Relaxed surfaces of MoMn2F7 (P21)

Miller indices refer to the conventional cell with roughly a = 8.0 Å, b = 4.9 Å, c = 8.0 Å, beta = 120.0°. A slab's termination, or an adsorbate's site, needn't be the most stable one. Unless it was free, the lattice is the bulk crystal's, which may come from another functional.

A (001) slab (28 F, 8 Mn and 4 Mo atoms), relaxed in r2SCAN+U:
40
Lattice="5.0373 0 0 0 8.1084 0 0 0 28.0937" pbc="T T F"
F 3.421 7.434 7.374
F 1.356 2.123 8.237
Mn 4.439 6.063 8.349
F 4.141 4.083 8.406
Mn 2.346 0.402 8.73
F 1.033 7.052 8.751
F 3.988 1.244 9.499
Mo 0.146 2.852 9.69
F 1.357 4.538 9.935
F 3.503 6.447 10.15
F 1.378 1.692 10.885
F 3.828 3.537 11.207
Mo 2.559 5.218 11.47
F 1.238 6.688 11.871
F 3.723 0.409 12.354
Mn 2.511 1.94 12.606
F 1.636 3.94 12.827
F 3.625 5.733 13.204
Mn 0.011 7.39 13.315
F 1.096 1.049 13.867
F 3.615 2.788 14.228
Mn 2.53 4.556 14.778
F 1.106 6.212 14.891
F 4.155 8.006 15.268
Mn 5.03 1.897 15.489
F 1.205 3.428 15.742
F 3.756 5.257 16.224
Mo 0.041 6.727 16.624
F 1.31 0.298 16.887
F 3.898 2.144 17.212
F 0.985 5.497 17.943
F 3.876 7.406 18.16
Mo 2.665 0.983 18.404
F 1.47 2.592 18.595
F 3.551 4.893 19.343
Mn 4.864 3.433 19.362
Mn 1.919 5.881 19.744
F 1.621 7.861 19.688
F 3.874 1.712 19.858
F 0.903 4.508 20.718

A (10-1) slab (28 F, 8 Mn and 4 Mo atoms), relaxed in r2SCAN+U with the first 14 atoms held:
40
Lattice="5.0373 0 0 0 7.9141 0 0 0 28.4331" pbc="T T F"
F 1.202 2.736 12.12
F 3.801 4.45 12.516
Mn 2.492 5.997 12.602
F 1.571 0.049 13.058
F 3.752 1.732 13.386
Mo 0.033 3.366 13.649
F 1.129 5.089 14.052
F 3.648 6.858 14.381
Mo 2.551 0.667 14.785
F 1.234 2.301 15.048
F 4.09 3.984 15.375
Mn 5.01 5.95 15.831
F 1.283 7.497 15.917
F 3.721 1.297 16.313
F 3.041 3.362 7.676
F 3.815 0.045 8.366
F 1.396 5.994 8.411
Mn 4.289 1.921 8.453
F 0.575 3.319 8.656
Mo 2.209 4.349 9.256
Mn 4.997 6.853 9.645
F 3.933 5.195 9.838
F 0.79 0.779 10.011
F 3.135 2.591 10.137
F 1.396 5.457 10.948
Mn 2.29 1.171 11.333
F 3.515 7.422 11.357
Mn 4.809 2.863 17.101
F 0.997 4.525 17.076
F 3.914 6.489 17.486
F 0.616 1.443 18.296
F 3.309 3.254 18.422
F 1.414 6.752 18.596
Mn 2.479 5.094 18.788
Mo 4.727 7.599 19.177
F 3.094 0.714 19.777
Mn 1.77 2.113 19.98
F 3.914 5.954 20.023
F 1.296 3.988 20.067
F 0.522 0.671 20.757

A (21-1) slab (56 F, 16 Mn and 8 Mo atoms), relaxed in r2SCAN+U with the first 33 atoms held:
80
Lattice="9.3812 0 0 0.6547 9.5443 0 0 0 27.8009" pbc="T T F"
F 7.969 6.985 11.512
F 5.659 9.015 11.722
Mn 7.792 9.059 11.728
F 5.948 4.766 12.083
Mn 9.703 5.948 12.224
Mo 3.862 4.727 12.433
F 3.766 6.75 12.395
F 3.866 2.669 12.728
Mo 7.492 3.431 12.692
F 1.819 4.428 12.703
Mn 1.714 2.144 12.826
F 2.176 0.205 12.859
F 9.087 2.263 13.087
Mn 4.331 8.524 13.264
F 0.924 7.308 13.605
F 7.956 9.239 13.692
F 8.357 4.969 13.796
F 6.332 2.73 14.196
F 5.834 7.227 14.326
F 4.115 4.749 14.547
F 4.609 0.285 14.669
F 2.3 2.315 14.88
Mn 4.432 2.359 14.885
F 3.243 7.611 15.241
Mn 6.999 8.792 15.382
F 0.406 0.05 15.552
Mo 1.157 7.572 15.59
Mo 4.787 6.276 15.849
F 1.162 5.513 15.885
F 8.496 7.272 15.86
F 8.852 3.049 16.016
Mn 8.39 4.988 15.983
F 6.382 5.107 16.244
F 6.196 1.748 7.402
F 2.008 1.515 8.174
F 2.126 4.764 8.211
F 1.001 8.459 8.419
F 8.602 6.051 8.685
Mn 1.164 6.452 8.693
F 8.625 1.837 9.141
Mn 2.885 3.115 9.076
Mo 6.559 1.931 9.28
F 6.388 3.97 9.285
F 4.459 1.662 9.522
F 5.598 7.046 9.544
Mo 0.829 0.553 9.558
F 7.19 9.396 9.609
Mn 5.109 8.971 9.682
Mn 7.09 5.754 9.935
F 3.146 8.961 9.983
F 3.679 4.391 10.48
F 1.631 2.184 10.699
F 1.46 6.365 10.671
F 9.706 9.358 11.096
F 8.557 4.387 11.216
F 6.813 1.888 11.482
Mn 0.988 1.821 16.344
F 4.625 2.686 16.867
F 6.819 0.526 16.965
F 5.718 7.729 17.029
F 2.559 0.576 17.351
F 3.714 5.63 17.508
F 1.527 7.519 17.717
F 1.917 3.224 17.79
F 8.903 5.395 17.943
Mn 1.725 5.286 18.023
F 9.31 0.784 18.338
Mn 3.585 2.107 18.444
Mo 7.286 1.176 18.785
Mo 2.238 9.115 18.97
Mn 5.864 7.519 19.082
F 7.415 8.814 19.26
F 5.39 1.622 19.351
F 3.979 8.048 19.406
F 7.887 2.984 19.526
F 2.439 1.182 19.895
Mn 8.485 4.934 19.857
F 1.068 5.001 19.964
F 6.799 5.989 19.957
F 1.171 8.326 20.389

A (10-5) slab (98 F, 28 Mn and 14 Mo atoms), relaxed in r2SCAN+U with the first 80 atoms held:
140
Lattice="5.0373 0 0 0 36.9256 0 0 0 28.2627" pbc="T T F"
Mn 2.492 12.838 11.596
Mn 2.445 23.782 11.748
F 3.689 25.321 11.75
F 1.234 0.628 11.842
Mo 0.033 2.385 11.765
F 4.09 9.419 11.825
F 1.129 11.143 11.827
F 1.043 16.453 11.85
F 1.283 27.181 11.831
F 1.202 32.116 11.822
F 3.801 3.949 11.872
F 3.562 14.676 11.854
F 3.648 19.987 11.876
F 1.571 21.711 11.878
Mo 2.551 28.745 11.938
F 3.752 30.501 11.861
F 3.721 35.939 11.881
F 1.17 5.809 11.953
Mn 4.964 7.348 11.955
Mn 5.01 18.292 12.107
Mn 2.492 4.873 13.116
F 4.09 1.455 13.345
F 1.129 3.179 13.347
Mn 2.445 15.817 13.268
F 3.689 17.356 13.27
F 1.202 24.152 13.342
Mo 0.033 31.346 13.285
F 3.562 6.712 13.373
F 1.043 8.489 13.369
F 3.648 12.022 13.396
F 1.571 13.746 13.398
F 1.283 19.216 13.351
F 3.752 22.537 13.381
F 3.721 27.975 13.401
F 1.234 29.589 13.362
F 3.801 32.91 13.392
Mo 2.551 20.78 13.458
F 1.17 34.77 13.473
Mn 4.964 36.309 13.475
Mn 5.01 10.327 13.627
Mn 2.492 33.834 14.635
Mn 2.445 7.853 14.788
F 3.689 9.392 14.789
Mo 0.033 23.381 14.805
F 1.043 0.524 14.889
F 3.648 4.057 14.916
F 1.571 5.781 14.918
F 1.283 11.252 14.871
F 3.752 14.572 14.901
F 1.202 16.187 14.861
F 3.721 20.01 14.921
F 1.234 21.625 14.882
F 3.801 24.945 14.912
F 4.09 30.415 14.865
F 1.129 32.139 14.867
F 3.562 35.673 14.893
Mo 2.551 12.816 14.978
F 1.17 26.805 14.993
Mn 4.964 28.344 14.995
Mn 5.01 2.363 15.147
Mn 2.492 25.869 16.155
F 3.689 1.427 16.309
Mo 0.033 15.416 16.324
Mn 2.445 36.814 16.308
F 1.283 3.287 16.391
F 3.752 6.607 16.42
F 1.202 8.222 16.381
F 3.721 12.045 16.441
F 1.234 13.66 16.402
F 3.801 16.98 16.432
F 4.09 22.451 16.385
F 1.129 24.175 16.386
F 3.562 27.708 16.413
F 1.043 29.485 16.409
F 3.648 33.018 16.436
F 1.571 34.742 16.438
Mo 2.551 4.851 16.498
F 1.17 18.84 16.513
Mn 4.964 20.379 16.515
Mn 5.01 31.324 16.667
F 0.809 4.185 7.413
F 3.459 7.027 7.564
Mn 4.556 5.453 8.365
Mn 1.768 2.838 8.494
F 3.46 3.834 8.649
F 1.471 9.941 8.637
F 1.122 32.752 8.762
F 1.612 0.86 8.866
F 4.043 9.322 8.868
F 1.041 6.614 8.997
Mo 2.477 8.026 9.042
F 3.828 35.786 9.073
Mn 4.939 34.151 9.531
Mn 2.115 31.613 10.086
F 3.716 32.747 10.143
F 3.684 6.797 10.199
Mo 0.134 10.253 10.247
F 1.054 3.359 10.315
F 3.808 11.813 10.329
F 4.268 17.229 10.322
F 1.233 24.698 10.336
F 3.842 1.505 10.355
F 1.14 13.863 10.413
F 1.585 29.694 10.359
F 1.384 35.139 10.43
Mo 2.596 36.76 10.393
Mn 4.962 15.428 10.534
F 3.792 27.859 10.54
F 1.332 8.596 10.718
Mn 5.036 26.23 10.69
F 3.85 35.566 17.545
Mn 2.517 17.932 17.572
F 1.273 16.302 17.722
Mn 2.443 28.734 17.729
F 3.902 9.022 17.832
F 3.659 30.299 17.85
F 3.572 3.876 17.949
F 1.324 5.731 17.908
Mo 0.078 7.402 17.87
F 4.104 14.468 17.903
F 3.751 19.463 17.927
F 1.749 26.932 17.94
F 1.29 32.349 17.934
Mo 2.653 33.909 18.016
F 1.165 0.439 18.064
F 1.197 11.415 18.12
Mn 4.633 12.548 18.176
Mn 2.42 10.01 18.732
F 1.309 8.376 19.189
Mo 4.995 36.135 19.222
F 3.56 0.623 19.266
F 4.13 6.377 19.397
F 1.523 34.838 19.395
F 3.64 11.409 19.5
F 0.941 3.402 19.614
F 3.989 34.221 19.626
Mn 4.286 4.398 19.769
Mn 2.037 1.784 19.897
F 0.941 0.209 20.699
F 3.327 3.051 20.85
